Relaxed crystal structures

NaBa3PdO6 (R-3c), relaxed in r2SCAN:
{"group": "R-3c", "cell": {"a": 10.096, "c": 11.913}, "sites": [["Na", "6a", 0, 0, 0.25], ["Ba", "18e", 0.3592, 0, 0.25], ["Pd", "6b", 0, 0, 0], ["O", "36f", 0.018, 0.1695, 0.4001]]}

Sr3InCrO6 (R-3c), relaxed in r2SCAN:
{"group": "R-3c", "cell": {"a": 9.689, "c": 11.167}, "sites": [["Sr", "18e", 0.3662, 0, 0.25], ["In", "6a", 0, 0, 0.25], ["Cr", "6b", 0, 0, 0], ["O", "36f", 0.0206, 0.1727, 0.3888]]}

Sr3EuRhO6 (R-3c), relaxed in r2SCAN:
{"group": "R-3c", "cell": {"a": 9.801, "c": 11.447}, "sites": [["Sr", "18e", 0.3695, 0, 0.25], ["Eu", "6a", 0, 0, 0.25], ["Rh", "6b", 0, 0, 0], ["O", "36f", 0.0247, 0.1819, 0.392]]}

Sr3NiRhO6 (R-3c), relaxed in r2SCAN:
{"group": "R-3c", "cell": {"a": 9.572, "c": 11.031}, "sites": [["Sr", "18e", 0.3664, 0, 0.25], ["Ni", "6a", 0, 0, 0.25], ["Rh", "6b", 0, 0, 0], ["O", "36f", 0.0257, 0.1732, 0.385]]}

NaBa3IrO6 (R-3c), relaxed in r2SCAN:
{"group": "R-3c", "cell": {"a": 10.143, "c": 11.9}, "sites": [["Na", "6a", 0, 0, 0.25], ["Ba", "18e", 0.3562, 0, 0.25], ["Ir", "6b", 0, 0, 0], ["O", "36f", 0.0169, 0.167, 0.4008]]}

Sr3ScCrO6 (R-3c), relaxed in r2SCAN:
{"group": "R-3c", "cell": {"a": 9.693, "c": 10.914}, "sites": [["Sr", "18e", 0.3661, 0, 0.25], ["Sc", "6a", 0, 0, 0.25], ["Cr", "6b", 0, 0, 0], ["O", "36f", 0.0194, 0.1697, 0.3848]]}

Ba3InCrO6 (R-3c), relaxed in r2SCAN:
{"group": "R-3c", "cell": {"a": 10.237, "c": 11.37}, "sites": [["Ba", "18e", 0.3651, 0, 0.25], ["In", "6a", 0, 0, 0.25], ["Cr", "6b", 0, 0, 0], ["O", "36f", 0.0184, 0.163, 0.388]]}

Ca3ScCrO6 (R-3c), relaxed in r2SCAN:
{"group": "R-3c", "cell": {"a": 9.228, "c": 10.683}, "sites": [["Ca", "18e", 0.3646, 0, 0.25], ["Sc", "6a", 0, 0, 0.25], ["Cr", "6b", 0, 0, 0], ["O", "36f", 0.0216, 0.1785, 0.3858]]}
